Relaxed surfaces of Tl3S2Ta (P-6m2)

Miller indices refer to the conventional cell with roughly a = 3.3 Å, c = 29.0 Å. A slab's termination, or an adsorbate's site, needn't be the most stable one. Unless it was free, the lattice is the bulk crystal's, which may come from another functional.

A (0001) slab (8 S, 4 Ta and 12 Tl atoms), relaxed in r2SCAN+rVV10:
24
Lattice="3.3517 0 0 0 5.8053 0 0 0 44.0348" pbc="T T F"
Tl 3.196 0.188 8.061
S 3.196 2.078 10.16
S 1.52 4.927 10.184
Ta 3.196 0.135 11.733
Ta 1.52 2.996 11.732
S 3.196 2.048 13.274
S 1.52 4.951 13.253
Tl 3.202 1.993 16.204
Tl 1.526 4.895 16.172
Tl 3.205 0.062 19.202
Tl 1.529 2.968 19.213
Tl 3.204 1.922 22.038
Tl 1.528 4.825 22.039
Tl 3.203 0.067 24.865
Tl 1.527 2.967 24.875
Tl 3.2 1.997 27.906
Tl 1.524 4.901 27.873
S 3.202 2.051 30.825
S 1.526 4.954 30.803
Ta 3.202 0.097 32.346
Ta 1.526 3.04 32.344
S 3.202 2.027 33.894
S 1.526 4.984 33.917
Tl 1.526 3.094 36.016

A (0001) slab (4 S, 2 Ta and 6 Tl atoms), relaxed in r2SCAN+rVV10 with the first 8 atoms held:
12
Lattice="3.3517 0 0 -1.6758 2.9026 0 0 0 41.0291" pbc="T T F"
Tl 0 0 13.177
Tl 0 1.935 16.183
S 0 1.935 19.082
Ta 0 0 20.614
S 0 1.935 22.167
Tl 1.676 0.968 24.881
S 0 1.935 27.595
Ta 0 0 29.148
Tl 0 0 7.515
Tl 0 1.935 10.378
S 0 1.935 30.687
Tl 0 1.935 33.502
